Relaxed surfaces of TiF3Cl (I41/a)

Miller indices refer to the conventional cell with roughly a = 10.1 Å, c = 16.4 Å. A slab's termination, or an adsorbate's site, needn't be the most stable one. Unless it was free, the lattice is the bulk crystal's, which may come from another functional.

A (001) slab (16 Cl, 48 F and 16 Ti atoms), relaxed in r2SCAN:
80
Lattice="10.3554 0 0 0 10.3554 0 0 0 29.9712" pbc="T T F"
F 0.168 2.069 7.377
F 10.187 8.286 7.377
F 3.221 4.718 8.105
F 7.134 5.638 8.105
F 9.097 3.753 8.758
F 1.259 6.603 8.758
Ti 0.435 2.451 9.053
Ti 9.921 7.904 9.053
Cl 2.302 1.373 9.406
Cl 8.053 8.982 9.406
Cl 6.261 3.129 9.533
F 1.132 4.126 9.514
Ti 7.714 4.751 9.485
Ti 2.641 5.605 9.485
F 9.224 6.229 9.514
Cl 4.094 7.226 9.533
F 9.706 1.592 10.115
F 0.65 8.763 10.115
F 3.443 4.491 10.84
F 6.912 5.864 10.84
F 8.644 4.329 11.293
F 1.712 6.027 11.293
F 4.537 1.845 12.082
F 5.819 8.51 12.082
Cl 1.129 3.253 12.591
F 6.334 3.959 12.586
Ti 2.533 4.929 12.634
Ti 7.822 5.427 12.634
F 4.022 6.396 12.586
Cl 9.226 7.103 12.591
Cl 7.176 1.2 13.392
Ti 5.445 2.522 13.4
Ti 4.911 7.833 13.4
Cl 3.18 9.156 13.392
F 3.91 3.962 13.456
F 6.445 6.393 13.456
F 8.466 4.541 13.984
F 1.89 5.815 13.984
F 4.451 1.679 14.799
F 5.905 8.676 14.799
F 5.905 3.499 15.172
F 4.451 6.857 15.172
F 1.89 0.637 15.987
F 8.466 9.719 15.987
F 6.445 1.216 16.515
F 3.91 9.14 16.515
Ti 4.911 2.656 16.572
Cl 3.18 3.978 16.579
Cl 7.176 6.377 16.579
Ti 5.445 7.7 16.572
Ti 7.822 0.249 17.337
Ti 2.533 10.107 17.337
F 4.022 1.219 17.385
Cl 9.226 1.925 17.381
Cl 1.129 8.43 17.381
F 6.334 9.137 17.385
F 5.819 3.332 17.889
F 4.537 7.023 17.889
F 1.712 0.849 18.678
F 8.644 9.506 18.678
F 6.912 0.686 19.131
F 3.443 9.669 19.131
F 0.65 3.586 19.856
F 9.706 6.77 19.856
Cl 4.094 2.049 20.439
Cl 6.261 8.307 20.439
Ti 2.641 0.427 20.486
F 9.224 1.052 20.457
F 1.132 9.304 20.457
Ti 7.714 9.929 20.486
Cl 8.053 3.805 20.565
Cl 2.302 6.551 20.565
Ti 9.921 2.727 20.918
Ti 0.435 7.629 20.918
F 1.259 1.425 21.213
F 9.097 8.93 21.213
F 7.134 0.46 21.866
F 3.221 9.896 21.866
F 10.187 3.109 22.594
F 0.168 7.247 22.594

A (001) slab (16 Cl, 48 F and 16 Ti atoms), relaxed in r2SCAN:
80
Lattice="10.3554 0 0 0 10.3554 0 0 0 32.2615" pbc="T T F"
F 0.461 3.762 7.456
F 9.894 6.593 7.456
F 9.789 1.349 7.868
F 0.567 9.006 7.868
Cl 7.911 3.894 8.514
Cl 2.444 6.461 8.514
Ti 9.846 2.912 8.628
Ti 0.51 7.443 8.628
F 0.658 3.571 10.02
F 9.697 6.784 10.02
F 9.414 1.887 10.384
F 0.942 8.469 10.384
F 3.348 4.505 11.258
F 7.007 5.851 11.258
Cl 1.811 1.085 11.491
Cl 8.544 9.27 11.491
Ti 0.212 2.546 11.745
Ti 10.143 7.81 11.745
F 9.144 4.101 11.771
F 1.211 6.255 11.771
Cl 6.404 3.219 12.594
F 1.245 3.832 12.634
Ti 7.701 4.971 12.587
Ti 2.655 5.384 12.587
F 9.11 6.523 12.634
Cl 3.951 7.137 12.594
F 9.694 1.877 13.092
F 0.662 8.478 13.092
F 3.513 4.388 13.978
F 6.842 5.968 13.978
F 8.679 4.534 14.362
F 1.676 5.821 14.362
F 4.645 1.845 15.184
F 5.71 8.51 15.184
Cl 1.226 3.081 15.738
F 6.406 3.974 15.687
F 3.949 6.381 15.687
Cl 9.13 7.275 15.738
Ti 2.535 4.822 15.752
Ti 7.82 5.534 15.752
Cl 7.275 1.226 16.523
Ti 5.534 2.535 16.51
Ti 4.822 7.82 16.51
Cl 3.081 9.13 16.523
F 3.974 3.949 16.575
F 6.381 6.406 16.575
F 8.51 4.645 17.077
F 1.845 5.71 17.077
F 4.534 1.676 17.9
F 5.821 8.679 17.9
F 5.968 3.513 18.284
F 4.388 6.842 18.284
F 1.877 0.662 19.169
F 8.478 9.694 19.169
F 6.523 1.245 19.628
F 3.832 9.11 19.628
Ti 4.971 2.655 19.675
Cl 3.219 3.951 19.667
Cl 7.137 6.404 19.667
Ti 5.384 7.701 19.675
Ti 7.81 0.212 20.516
F 4.101 1.211 20.491
F 6.255 9.144 20.491
Ti 2.546 10.143 20.516
Cl 9.27 1.811 20.77
Cl 1.085 8.544 20.77
F 5.851 3.348 21.004
F 4.505 7.007 21.004
F 1.887 0.942 21.878
F 8.469 9.414 21.878
F 6.784 0.658 22.241
F 3.571 9.697 22.241
Ti 2.912 0.51 23.633
Ti 7.443 9.846 23.633
Cl 3.894 2.444 23.747
Cl 6.461 7.911 23.747
F 1.349 0.567 24.393
F 9.006 9.789 24.393
F 6.593 0.461 24.805
F 3.762 9.894 24.805
